Relaxed structures: Cmcm YGe3(010) on F-43m BAs(110)

6 cells of YGe3(010) on 6 of BAs(110), with [100] along [1-1-1]; the film is strained by +3.5% and +0.4% in the plane and −1.1% along its normal. The learned potential PET-MAD placed the film on the substrate, for up to three pairs of terminations. DFT then relaxed up to 6 Å on each side of the interface, with the rest of the substrate held and the rest of the film rigid, and the same atoms of each slab alone.

The interface (84 As, 84 B, 72 Ge and 24 Y atoms), relaxed in r2SCAN+rVV10:
264
Lattice="6.7606 4.7805 0 -6.7606 9.5609 0 0 0 56" pbc="T T F"
As -0.004 1.116 6.629
As -3.384 5.897 6.629
As -0.004 5.897 6.629
As 3.377 5.897 6.629
As -3.384 10.677 6.629
As -0.004 10.677 6.629
B 1.687 2.119 7.155
B -1.693 6.899 7.155
B 1.687 6.899 7.155
B 5.068 6.899 7.155
B -1.693 11.68 7.155
B 1.687 11.68 7.155
As -1.69 3.611 8.47
As 1.69 3.611 8.47
As 5.07 3.611 8.47
B -0.001 4.776 8.455
B 3.379 4.776 8.455
As -5.071 8.392 8.47
As -1.69 8.392 8.47
As 1.69 8.392 8.47
B -3.381 9.556 8.455
B -0.001 9.556 8.455
B 3.379 9.556 8.455
B -0.001 14.337 8.455
As 0.003 1.188 10.156
B 1.693 2.383 10.173
As -3.378 5.969 10.156
As 0.003 5.969 10.156
As 3.383 5.969 10.156
B -1.688 7.164 10.173
B 1.693 7.164 10.173
B 5.073 7.164 10.173
As -3.378 10.749 10.156
As 0.003 10.749 10.156
B -1.688 11.944 10.173
B 1.693 11.944 10.173
B 0 0 11.848
As -1.69 3.585 11.848
As 1.69 3.585 11.848
As 5.07 3.585 11.848
B -3.38 4.78 11.848
B 0 4.781 11.848
B 3.38 4.78 11.848
As -5.07 8.366 11.848
As -1.69 8.366 11.848
As 1.69 8.366 11.848
B -3.38 9.561 11.848
B 0 9.561 11.848
As 0 1.195 13.538
B -1.69 2.39 13.538
B 1.69 2.39 13.538
As -3.38 5.976 13.538
As 0 5.976 13.538
As 3.38 5.976 13.538
B -5.07 7.171 13.538
B -1.69 7.171 13.538
B 1.69 7.171 13.538
As -3.38 10.756 13.538
As 0 10.756 13.538
B -1.69 11.951 13.538
B 0 0 15.229
As -1.69 3.585 15.229
As 1.69 3.585 15.229
As 5.07 3.585 15.229
B -3.38 4.78 15.229
B 0 4.781 15.229
B 3.38 4.78 15.229
As -5.07 8.366 15.229
As -1.69 8.366 15.229
As 1.69 8.366 15.229
B -3.38 9.561 15.229
B 0 9.561 15.229
As 0 1.195 16.919
B -1.69 2.39 16.919
B 1.69 2.39 16.919
As -3.38 5.976 16.919
As 0 5.976 16.919
As 3.38 5.976 16.919
B -5.07 7.171 16.919
B -1.69 7.171 16.919
B 1.69 7.171 16.919
As -3.38 10.756 16.919
As 0 10.756 16.919
B -1.69 11.951 16.919
B 0 0 18.609
As -1.69 3.585 18.609
As 1.69 3.585 18.609
As 5.07 3.585 18.609
B -3.38 4.78 18.609
B 0 4.781 18.609
B 3.38 4.78 18.609
As -5.07 8.366 18.609
As -1.69 8.366 18.609
As 1.69 8.366 18.609
B -3.38 9.561 18.609
B 0 9.561 18.609
As 0 1.195 20.299
B -1.69 2.39 20.299
B 1.69 2.39 20.299
As -3.38 5.976 20.299
As 0 5.976 20.299
As 3.38 5.976 20.299
B -5.07 7.171 20.299
B -1.69 7.171 20.299
B 1.69 7.171 20.299
As -3.38 10.756 20.299
As 0 10.756 20.299
B -1.69 11.951 20.299
B 0 0 21.989
As -1.69 3.585 21.989
As 1.69 3.585 21.989
As 5.07 3.585 21.989
B -3.38 4.78 21.989
B 0 4.781 21.989
B 3.38 4.78 21.989
As -5.07 8.366 21.989
As -1.69 8.366 21.989
As 1.69 8.366 21.989
B -3.38 9.561 21.989
B 0 9.561 21.989
As 0 1.195 23.679
B -1.69 2.39 23.679
B 1.69 2.39 23.679
As -3.38 5.976 23.679
As 0 5.976 23.679
As 3.38 5.976 23.679
B -5.07 7.171 23.679
B -1.69 7.171 23.679
B 1.69 7.171 23.679
As -3.38 10.756 23.679
As 0 10.756 23.679
B -1.69 11.951 23.679
As -1.698 3.596 25.337
B 3.387 4.763 25.347
B 0.01 0.022 25.389
As 1.686 3.596 25.37
B -0.015 4.777 25.368
As -5.079 8.373 25.371
As -1.7 8.371 25.359
As 1.674 8.352 25.363
B -3.39 9.569 25.371
B -0.006 9.562 25.38
B 3.361 9.556 25.36
As -1.676 13.148 25.375
B -1.696 2.404 26.985
As -3.41 5.972 27.045
As 3.403 5.967 26.999
B -1.724 7.144 27.017
B 1.671 7.085 27.009
As -3.395 10.794 27.049
As 0.01 1.251 27.083
B 1.703 2.455 27.095
As -0.047 5.94 27.083
As -0.004 10.743 27.094
B -1.686 11.943 27.075
B 1.668 11.949 27.061
As 1.671 8.28 28.642
As -1.735 8.379 28.648
B 3.31 9.483 28.643
As -1.773 3.512 28.708
As 5.101 3.629 28.728
As -5.111 8.428 28.705
B 0.007 9.472 28.736
B -3.408 9.595 28.717
B -0.022 0.081 28.783
As 1.744 3.718 28.798
B -0.042 4.786 28.824
B 3.477 4.916 28.77
Ge 4.132 6.388 30.216
Ge -3.442 10.741 30.458
Ge -3.516 5.365 30.564
Ge -1.83 7.094 30.711
Ge -0.092 10.001 30.746
Ge -0.198 0.883 30.772
Ge 0.132 5.525 30.833
Ge 1.455 12.074 30.882
Ge -1.363 12.175 30.993
Ge 1.427 2.769 31.095
Ge 1.946 7.47 31.077
Ge -3.399 8.728 31.883
Y 4.873 7.269 33.086
Y -0.653 8.126 33.186
Y 0.302 13.634 33.227
Y 1.454 4.865 33.286
Y 2.545 10.48 33.288
Y -3.081 11.371 33.29
Ge -1.36 5.314 34.034
Ge 0.858 2.097 34.119
Ge 4.277 4.569 34.083
Ge 2.095 7.693 34.109
Ge -0.273 10.873 34.097
Ge -3.638 8.487 34.262
Ge -0.219 3.731 35.723
Ge 3.161 6.121 35.723
Ge -2.472 6.918 35.723
Ge 0.908 9.308 35.723
Ge -4.726 10.105 35.723
Ge -1.346 12.495 35.723
Y 2.597 3.332 36.641
Y 5.977 5.722 36.641
Y 0.343 6.519 36.641
Y 3.724 8.909 36.641
Y -1.91 9.706 36.641
Y 1.47 12.096 36.641
Ge 0.906 2.141 38.852
Ge 4.286 4.531 38.852
Ge 1.471 4.923 38.921
Ge -1.348 5.328 38.852
Ge 4.852 7.313 38.921
Ge 2.033 7.718 38.852
Ge -0.782 8.11 38.921
Ge -3.601 8.515 38.852
Ge 2.598 10.5 38.921
Ge -0.221 10.905 38.852
Ge -3.036 11.297 38.921
Ge 0.344 13.687 38.921
Ge 0.91 2.133 41.318
Ge 4.29 4.523 41.318
Ge -1.344 5.32 41.318
Ge 2.036 7.71 41.318
Ge -3.597 8.507 41.318
Ge -0.217 10.897 41.318
Ge 1.47 4.927 41.387
Ge 4.85 7.317 41.387
Ge -0.784 8.114 41.387
Ge 2.596 10.504 41.387
Ge -3.037 11.301 41.387
Ge 0.343 13.691 41.387
Y -0.219 3.729 43.598
Y 3.161 6.12 43.598
Y -2.473 6.916 43.598
Y 0.908 9.306 43.598
Y -4.726 10.103 43.598
Y -1.346 12.494 43.598
Ge 2.599 3.331 44.514
Ge 5.979 5.721 44.514
Ge 0.345 6.518 44.514
Ge 3.726 8.908 44.514
Ge -1.908 9.705 44.514
Ge 1.472 12.095 44.514
Ge 1.473 4.924 46.153
Ge 4.854 7.314 46.153
Ge -0.78 8.111 46.153
Ge 2.6 10.501 46.153
Ge -3.034 11.298 46.153
Ge 0.347 13.688 46.153
Y 0.909 2.135 46.94
Y 4.29 4.525 46.94
Y -1.344 5.322 46.94
Y 2.036 7.712 46.94
Y -3.598 8.509 46.94
Y -0.217 10.899 46.94
Ge 2.606 3.321 49.357
Ge -0.212 3.733 49.392
Ge 5.986 5.711 49.357
Ge 3.168 6.123 49.392
Ge 0.352 6.508 49.357
Ge -2.466 6.92 49.392
Ge 3.733 8.898 49.357
Ge 0.915 9.31 49.392
Ge -1.901 9.695 49.357
Ge -4.719 10.107 49.392
Ge 1.479 12.085 49.357
Ge -1.339 12.497 49.392

The strained slab of Cmcm YGe3(010) alone (72 Ge and 24 Y atoms), relaxed in r2SCAN+rVV10:
96
Lattice="6.7606 4.7805 0 -6.7606 9.5609 0 0 0 33.6" pbc="T T F"
Ge -2.189 6.448 7.172
Ge 2.83 6.454 7.167
Ge -5.346 7.725 7.193
Ge 2.355 3.23 7.258
Ge -4.812 10.23 7.53
Ge 0.33 6.689 7.904
Ge 3.499 8.954 7.953
Ge 1.023 9.06 8.072
Ge 4.138 4.617 8.544
Ge -0.413 11.111 8.456
Ge -3.307 8.358 8.605
Ge 0.394 2.376 8.668
Y -3.169 11.32 10.019
Y 0.224 13.765 10.032
Y 1.349 4.999 10.146
Y 4.672 7.372 10.22
Y 2.487 10.566 10.23
Y -0.89 8.107 10.278
Ge 0.804 2.196 11.147
Ge 4.158 4.568 11.111
Ge -1.464 5.349 11.062
Ge 1.912 7.759 11.06
Ge -3.738 8.556 11.146
Ge -0.359 10.95 11.08
Ge -0.347 3.765 12.675
Ge 3.034 6.156 12.675
Ge -2.6 6.952 12.675
Ge 0.78 9.343 12.675
Ge -4.854 10.139 12.675
Ge -1.473 12.53 12.675
Y 2.469 3.366 13.594
Y 5.85 5.757 13.594
Y 0.216 6.554 13.594
Y 3.596 8.944 13.594
Y -2.038 9.741 13.594
Y 1.343 12.131 13.594
Ge 0.778 2.175 15.804
Ge 4.159 4.566 15.804
Ge -1.475 5.362 15.804
Ge 1.905 7.753 15.804
Ge -3.729 8.549 15.804
Ge -0.348 10.94 15.804
Ge 1.344 4.958 15.873
Ge 4.724 7.348 15.873
Ge -0.91 8.145 15.873
Ge 2.47 10.535 15.873
Ge -3.163 11.332 15.873
Ge 0.217 13.722 15.873
Ge 0.782 2.168 18.27
Ge 4.162 4.558 18.27
Ge 1.342 4.961 18.34
Ge -1.472 5.355 18.27
Ge 4.722 7.352 18.34
Ge 1.909 7.745 18.27
Ge -0.911 8.148 18.34
Ge -3.725 8.542 18.27
Ge 2.469 10.539 18.34
Ge -0.345 10.932 18.27
Ge -3.165 11.335 18.34
Ge 0.215 13.726 18.34
Y -0.347 3.764 20.55
Y 3.034 6.154 20.55
Y -2.6 6.951 20.55
Y 0.78 9.341 20.55
Y -4.854 10.138 20.55
Y -1.473 12.528 20.55
Ge 2.471 3.366 21.467
Ge 5.852 5.756 21.467
Ge 0.218 6.553 21.467
Ge 3.598 8.943 21.467
Ge -2.036 9.74 21.467
Ge 1.345 12.13 21.467
Ge 1.346 4.959 23.106
Ge 4.726 7.349 23.106
Ge -0.908 8.146 23.106
Ge 2.473 10.536 23.106
Ge -3.161 11.333 23.106
Ge 0.219 13.723 23.106
Y 0.782 2.169 23.892
Y 4.162 4.56 23.892
Y -1.472 5.356 23.892
Y 1.909 7.746 23.892
Y -3.725 8.543 23.892
Y -0.345 10.933 23.892
Ge 2.478 3.356 26.31
Ge -0.34 3.768 26.345
Ge 5.859 5.746 26.31
Ge 3.041 6.158 26.345
Ge 0.225 6.543 26.31
Ge -2.593 6.955 26.345
Ge 3.605 8.933 26.31
Ge 0.787 9.345 26.345
Ge -2.029 9.73 26.31
Ge -4.847 10.142 26.345
Ge 1.352 12.12 26.31
Ge -1.466 12.532 26.345

The interface (84 As, 84 B, 72 Ge and 24 Y atoms), relaxed in r2SCAN+rVV10:
264
Lattice="6.7606 4.7805 0 -6.7606 9.5609 0 0 0 57.6" pbc="T T F"
As -0.004 1.116 7.3
As -3.384 5.897 7.3
As -0.004 5.897 7.3
As 3.377 5.897 7.3
As -3.384 10.677 7.3
As -0.004 10.677 7.3
B 1.687 2.119 7.826
B -1.693 6.899 7.826
B 1.687 6.899 7.826
B 5.068 6.899 7.826
B -1.693 11.68 7.826
B 1.687 11.68 7.826
As -1.69 3.611 9.141
As 1.69 3.611 9.141
As 5.07 3.611 9.141
B -0.001 4.776 9.126
B 3.379 4.776 9.126
As -5.071 8.392 9.141
As -1.69 8.392 9.141
As 1.69 8.392 9.141
B -3.381 9.556 9.126
B -0.001 9.556 9.126
B 3.379 9.556 9.126
B -0.001 14.337 9.126
As 0.003 1.188 10.827
B 1.693 2.383 10.844
As -3.378 5.969 10.827
As 0.003 5.969 10.827
As 3.383 5.969 10.827
B -1.688 7.164 10.844
B 1.693 7.164 10.844
B 5.073 7.164 10.844
As -3.378 10.749 10.827
As 0.003 10.749 10.827
B -1.688 11.944 10.844
B 1.693 11.944 10.844
B 0 0 12.519
As -1.69 3.585 12.519
As 1.69 3.585 12.519
As 5.07 3.585 12.519
B -3.38 4.78 12.519
B 0 4.781 12.519
B 3.38 4.78 12.519
As -5.07 8.366 12.519
As -1.69 8.366 12.519
As 1.69 8.366 12.519
B -3.38 9.561 12.519
B 0 9.561 12.519
As 0 1.195 14.209
B -1.69 2.39 14.209
B 1.69 2.39 14.209
As -3.38 5.976 14.209
As 0 5.976 14.209
As 3.38 5.976 14.209
B -5.07 7.171 14.209
B -1.69 7.171 14.209
B 1.69 7.171 14.209
As -3.38 10.756 14.209
As 0 10.756 14.209
B -1.69 11.951 14.209
B 0 0 15.899
As -1.69 3.585 15.899
As 1.69 3.585 15.899
As 5.07 3.585 15.899
B -3.38 4.78 15.899
B 0 4.781 15.899
B 3.38 4.78 15.899
As -5.07 8.366 15.899
As -1.69 8.366 15.899
As 1.69 8.366 15.899
B -3.38 9.561 15.899
B 0 9.561 15.899
As 0 1.195 17.59
B -1.69 2.39 17.59
B 1.69 2.39 17.59
As -3.38 5.976 17.59
As 0 5.976 17.59
As 3.38 5.976 17.59
B -5.07 7.171 17.59
B -1.69 7.171 17.59
B 1.69 7.171 17.59
As -3.38 10.756 17.59
As 0 10.756 17.59
B -1.69 11.951 17.59
B 0 0 19.28
As -1.69 3.585 19.28
As 1.69 3.585 19.28
As 5.07 3.585 19.28
B -3.38 4.78 19.28
B 0 4.781 19.28
B 3.38 4.78 19.28
As -5.07 8.366 19.28
As -1.69 8.366 19.28
As 1.69 8.366 19.28
B -3.38 9.561 19.28
B 0 9.561 19.28
As 0 1.195 20.97
B -1.69 2.39 20.97
B 1.69 2.39 20.97
As -3.38 5.976 20.97
As 0 5.976 20.97
As 3.38 5.976 20.97
B -5.07 7.171 20.97
B -1.69 7.171 20.97
B 1.69 7.171 20.97
As -3.38 10.756 20.97
As 0 10.756 20.97
B -1.69 11.951 20.97
B 0 0 22.66
As -1.69 3.585 22.66
As 1.69 3.585 22.66
As 5.07 3.585 22.66
B -3.38 4.78 22.66
B 0 4.781 22.66
B 3.38 4.78 22.66
As -5.07 8.366 22.66
As -1.69 8.366 22.66
As 1.69 8.366 22.66
B -3.38 9.561 22.66
B 0 9.561 22.66
As 0 1.195 24.35
B -1.69 2.39 24.35
B 1.69 2.39 24.35
As -3.38 5.976 24.35
As 0 5.976 24.35
As 3.38 5.976 24.35
B -5.07 7.171 24.35
B -1.69 7.171 24.35
B 1.69 7.171 24.35
As -3.38 10.756 24.35
As 0 10.756 24.35
B -1.69 11.951 24.35
As 1.681 3.585 26.045
As 5.061 3.597 26.015
B -0.009 4.773 26.043
As 1.692 8.347 26.042
As -5.082 8.388 26.029
As -1.675 8.366 26.049
B -3.379 9.549 26.027
B 3.382 9.538 26.027
B 0.014 9.554 26.013
As -1.689 3.562 26.057
B 3.369 4.78 26.052
B 6.746 4.793 26.05
B 1.667 2.4 27.719
As -3.387 6.038 27.702
B -1.667 7.149 27.723
B 1.691 7.122 27.703
B 5.061 7.11 27.731
As -3.402 10.799 27.709
As -0.008 10.772 27.685
B -1.693 11.937 27.654
B 1.678 11.964 27.677
As 0.009 1.171 27.796
As 0.009 5.931 27.786
As 3.371 5.915 27.821
B -3.401 9.367 29.116
B 3.34 9.386 29.076
B -0.022 9.544 29.252
As -1.629 13.076 29.329
As -1.768 3.53 29.441
B 0.038 4.735 29.441
As 1.637 8.378 29.413
As 1.698 3.466 29.524
As -5.076 8.297 29.505
As -1.684 8.373 29.464
B -0.013 14.312 29.496
B 3.388 4.739 29.558
Y 1.186 1.266 31.576
Y 2.435 6.657 31.567
Y 0.08 10.084 31.722
Y -3.29 7.704 31.806
Y 4.552 3.811 31.9
Y -0.95 4.513 31.89
Ge 2.924 9.662 32.511
Ge -2.761 10.502 32.543
Ge -0.402 7.26 32.619
Ge 5.225 6.499 32.666
Ge 0.638 12.888 32.676
Ge 1.757 4.08 32.789
Ge 4.022 8.105 34.204
Ge -1.604 8.898 34.16
Ge 1.816 11.246 34.19
Ge 2.916 2.464 34.297
Ge 6.313 4.911 34.319
Ge 0.672 5.729 34.346
Y 0.1 2.902 35.175
Y 3.492 5.299 35.172
Y -2.162 6.105 35.155
Y 1.23 8.501 35.152
Y -4.407 9.274 35.161
Y -1.027 11.66 35.157
Ge 1.225 1.313 37.442
Ge 4.605 3.703 37.442
Ge 1.786 4.107 37.373
Ge -1.029 4.5 37.442
Ge 5.166 6.498 37.373
Ge 2.351 6.89 37.442
Ge -0.467 7.294 37.373
Ge -3.282 7.687 37.442
Ge 2.913 9.685 37.373
Ge 0.098 10.077 37.442
Ge -2.721 10.481 37.373
Ge 0.659 12.872 37.373
Ge 1.79 4.1 39.84
Ge 5.17 6.49 39.84
Ge -0.464 7.287 39.84
Ge 2.917 9.677 39.84
Ge -2.717 10.474 39.84
Ge 0.663 12.864 39.84
Ge 1.223 1.316 39.909
Ge 4.603 3.707 39.909
Ge -1.03 4.503 39.909
Ge 2.35 6.893 39.909
Ge -3.284 7.69 39.909
Ge 0.096 10.08 39.909
Y 2.915 2.509 42.119
Y 6.295 4.899 42.119
Y 0.661 5.696 42.119
Y 4.042 8.086 42.119
Y -1.592 8.883 42.119
Y 1.788 11.273 42.119
Ge 0.099 2.908 43.036
Ge 3.479 5.298 43.036
Ge -2.155 6.095 43.036
Ge 1.226 8.485 43.036
Ge -4.408 9.281 43.036
Ge -1.028 11.672 43.036
Ge 1.225 1.315 44.646
Ge 4.605 3.706 44.646
Ge -1.029 4.502 44.646
Ge 2.351 6.893 44.646
Ge -3.282 7.689 44.646
Ge 0.098 10.08 44.646
Y 1.787 4.104 45.565
Y 5.167 6.494 45.565
Y -0.467 7.291 45.565
Y 2.914 9.681 45.565
Y -2.72 10.477 45.565
Y 0.66 12.868 45.565
Ge 0.09 2.91 47.795
Ge 3.471 5.3 47.795
Ge -2.163 6.097 47.795
Ge 1.217 8.487 47.795
Ge -4.417 9.284 47.795
Ge -1.036 11.674 47.795
Ge 2.932 2.52 47.868
Ge 6.312 4.91 47.868
Ge 0.678 5.707 47.868
Ge 4.058 8.097 47.868
Ge -1.576 8.894 47.868
Ge 1.805 11.284 47.868
Ge 0.11 2.9 50.294
Ge 3.49 5.29 50.294
Ge -2.144 6.087 50.294
Ge 1.237 8.477 50.294
Ge -4.397 9.274 50.294
Ge -1.017 11.664 50.294
Ge 2.921 2.506 50.352
Ge 6.301 4.896 50.352
Ge 0.667 5.693 50.352
Ge 4.048 8.083 50.352
Ge -1.586 8.88 50.352
Ge 1.794 11.27 50.352

The strained slab of Cmcm YGe3(010) alone (72 Ge and 24 Y atoms), relaxed in r2SCAN+rVV10:
96
Lattice="6.7606 4.7805 0 -6.7606 9.5609 0 0 0 32" pbc="T T F"
Y 1.201 1.312 6.843
Y 4.581 3.703 6.843
Y -1.053 4.498 6.843
Y 2.328 6.89 6.844
Y -3.307 7.686 6.843
Y 0.074 10.076 6.843
Ge 1.764 4.101 7.308
Ge 5.145 6.491 7.309
Ge -0.489 7.288 7.307
Ge 2.891 9.678 7.308
Ge -2.743 10.475 7.307
Ge 0.637 12.865 7.308
Ge 2.891 2.507 9.033
Ge 6.271 4.897 9.034
Ge 0.637 5.694 9.033
Ge 4.018 8.085 9.035
Ge -1.616 8.881 9.032
Ge 1.764 11.271 9.033
Y 0.074 2.905 9.985
Y 3.454 5.295 9.985
Y -2.18 6.092 9.985
Y 1.201 8.482 9.985
Y -4.433 9.279 9.985
Y -1.053 11.669 9.985
Ge 1.199 1.31 12.232
Ge 4.579 3.7 12.232
Ge 1.76 4.104 12.162
Ge -1.055 4.497 12.232
Ge 5.141 6.495 12.162
Ge 2.326 6.887 12.232
Ge -0.493 7.292 12.162
Ge -3.308 7.684 12.232
Ge 2.887 9.682 12.162
Ge 0.072 10.074 12.232
Ge -2.747 10.479 12.162
Ge 0.634 12.869 12.162
Ge 1.764 4.097 14.629
Ge 5.144 6.487 14.629
Ge -0.489 7.284 14.629
Ge 2.891 9.674 14.629
Ge -2.743 10.471 14.629
Ge 0.637 12.861 14.629
Ge 1.197 1.313 14.698
Ge 4.578 3.704 14.698
Ge -1.056 4.5 14.698
Ge 2.324 6.891 14.698
Ge -3.31 7.687 14.698
Ge 0.071 10.078 14.698
Y 2.889 2.506 16.909
Y 6.269 4.896 16.909
Y 0.635 5.693 16.909
Y 4.016 8.084 16.909
Y -1.618 8.88 16.909
Y 1.762 11.27 16.909
Ge 0.073 2.905 17.825
Ge 3.453 5.295 17.825
Ge -2.18 6.092 17.825
Ge 1.2 8.482 17.825
Ge -4.434 9.279 17.825
Ge -1.054 11.669 17.825
Ge 1.199 1.312 19.436
Ge 4.579 3.703 19.436
Ge -1.055 4.5 19.436
Ge 2.326 6.89 19.436
Ge -3.308 7.687 19.436
Ge 0.072 10.077 19.436
Y 1.761 4.101 20.354
Y 5.142 6.491 20.354
Y -0.492 7.288 20.354
Y 2.888 9.678 20.354
Y -2.746 10.475 20.354
Y 0.635 12.865 20.354
Ge 0.065 2.907 22.584
Ge 3.445 5.297 22.584
Ge -2.189 6.094 22.584
Ge 1.191 8.484 22.584
Ge -4.442 9.281 22.584
Ge -1.062 11.671 22.584
Ge 2.906 2.517 22.658
Ge 6.286 4.907 22.658
Ge 0.652 5.704 22.658
Ge 4.033 8.094 22.658
Ge -1.601 8.891 22.658
Ge 1.779 11.281 22.658
Ge 2.895 2.503 25.141
Ge 0.084 2.897 25.083
Ge 6.275 4.893 25.141
Ge 3.464 5.287 25.083
Ge 0.642 5.69 25.141
Ge -2.169 6.084 25.083
Ge 4.022 8.08 25.141
Ge 1.211 8.474 25.083
Ge -1.612 8.877 25.141
Ge -4.423 9.271 25.083
Ge 1.768 11.267 25.141
Ge -1.043 11.661 25.083
